Relaxed crystal structures

In3SBr7 (P3m1), relaxed in r2SCAN+rVV10:
{"group": "P3m1", "cell": {"a": 7.696, "c": 6.232}, "sites": [["In", "3d", 0.1576, 0.8424, 0], ["S", "1a", 0, 0, 0.2246], ["Br", "1b", "1/3", "2/3", 0.7446], ["Br", "3d", 0.4982, 0.5018, 0.2326], ["Br", "3d", 0.8343, 0.1657, 0.7361]]}

In2PSBr (P3m1), relaxed in r2SCAN+rVV10:
{"group": "P3m1", "cell": {"a": 4.073, "c": 9.662}, "sites": [["S", "1a", 0, 0, 0], ["In", "1b", "1/3", "2/3", 0.1003], ["P", "1b", "1/3", "2/3", 0.3595], ["In", "1c", "2/3", "1/3", 0.4541], ["Br", "1c", "2/3", "1/3", 0.711]]}

In3P2SBr (Pmn21), relaxed in r2SCAN+rVV10:
{"group": "Pmn2_1", "cell": {"a": 4.099, "b": 16.148, "c": 5.804}, "sites": [["In", "2a", 0, 0.0643, -0.0044], ["In", "2a", 0, 0.8038, 0], ["In", "2a", 0, 0.324, 0.012], ["P", "2a", 0, 0.9337, 0.7518], ["P", "2a", 0, 0.1957, 0.7552], ["S", "2a", 0, 0.6732, 0.7671], ["Br", "2a", 0, 0.4434, 0.7442]]}

In3P2SCl (Pmn21), relaxed in r2SCAN+rVV10:
{"group": "Pmn2_1", "cell": {"a": 4.093, "b": 15.827, "c": 5.784}, "sites": [["In", "2a", 0, 0.0657, -0.004], ["In", "2a", 0, 0.7993, 0.0005], ["In", "2a", 0, 0.3308, 0.0146], ["P", "2a", 0, 0.9322, 0.753], ["P", "2a", 0, 0.2001, 0.7566], ["S", "2a", 0, 0.6653, 0.7697], ["Cl", "2a", 0, 0.4432, 0.751]]}

In3P2SBr (Pmn21), relaxed in r2SCAN+rVV10:
{"group": "Pmn2_1", "cell": {"a": 4.099, "b": 13.887, "c": 6.718}, "sites": [["In", "2a", 0, 0.0425, -0.0028], ["In", "2a", 0, 0.2195, 0.5], ["In", "2a", 0, 0.6947, 0.5037], ["P", "2a", 0, 0.0469, 0.3747], ["P", "2a", 0, 0.2159, 0.8783], ["S", "2a", 0, 0.6918, 0.8805], ["Br", "2a", 0, 0.529, 0.3685]]}

In3P2SI (Pmn21), relaxed in r2SCAN+rVV10:
{"group": "Pmn2_1", "cell": {"a": 4.101, "b": 14.621, "c": 6.746}, "sites": [["In", "2a", 0, 0.0391, -0.003], ["In", "2a", 0, 0.2094, 0.5006], ["In", "2a", 0, 0.7107, 0.5019], ["P", "2a", 0, 0.0456, 0.3736], ["P", "2a", 0, 0.2036, 0.8777], ["S", "2a", 0, 0.7063, 0.8786], ["I", "2a", 0, 0.5413, 0.3571]]}

In5P3S2Br2 (Imm2), relaxed in r2SCAN+rVV10:
{"group": "Imm2", "cell": {"a": 4.087, "b": 28.164, "c": 5.777}, "sites": [["In", "2a", 0, 0, 0], ["In", "4d", 0, 0.4251, 0.0049], ["In", "4d", 0, 0.1493, 0.0177], ["P", "2b", 0, 0.5, 0.7585], ["P", "4d", 0, 0.0755, 0.7616], ["S", "4d", 0, 0.3497, 0.7745], ["Br", "4d", 0, 0.2178, 0.7496]]}

InGa2Se2S (Cm), relaxed in r2SCAN+rVV10:
{"group": "Cm", "cell": {"a": 6.603, "b": 11.343, "c": 8.362, "beta": 104.9}, "sites": [["In", "2a", 0.0575, 0, 0.1725], ["In", "2a", 0.9474, 0, 0.8351], ["Ga", "4b", 0.0664, 0.3381, 0.1576], ["Ga", "4b", 0.9671, 0.3383, 0.853], ["Se", "4b", 0.2916, 0.1793, 0.3071], ["Se", "4b", 0.0953, 0.1798, 0.7025], ["S", "2a", 0.7485, 0, 0.2991], ["S", "2a", 0.5557, 0, 0.7111]]}

InGa2Se2S (P1), relaxed in r2SCAN+rVV10:
{"group": "P1", "cell": {"a": 6.544, "b": 6.546, "c": 8.381, "alpha": 97.77, "beta": 97.07, "gamma": 119.66}, "sites": [["In", "1a", 0.0575, 0.0575, 0.172], ["Ga", "1a", 0.7316, 0.4076, 0.1928], ["Ga", "1a", 0.4023, 0.7327, 0.1748], ["Se", "1a", 0.1174, 0.4688, 0.3266], ["Se", "1a", 0.461, 0.1112, 0.3321], ["S", "1a", 0.7533, 0.7617, 0.3115], ["In", "1a", 0.6258, 0.2915, 0.8721], ["Ga", "1a", 0.2996, 0.6356, 0.8694], ["Ga", "1a", 0.964, 0.9533, 0.8516], ["Se", "1a", 0.5764, 0.592, 0.7131], ["Se", "1a", 0.9367, 0.2507, 0.7172], ["S", "1a", 0.2386, 0.8961, 0.7319]]}
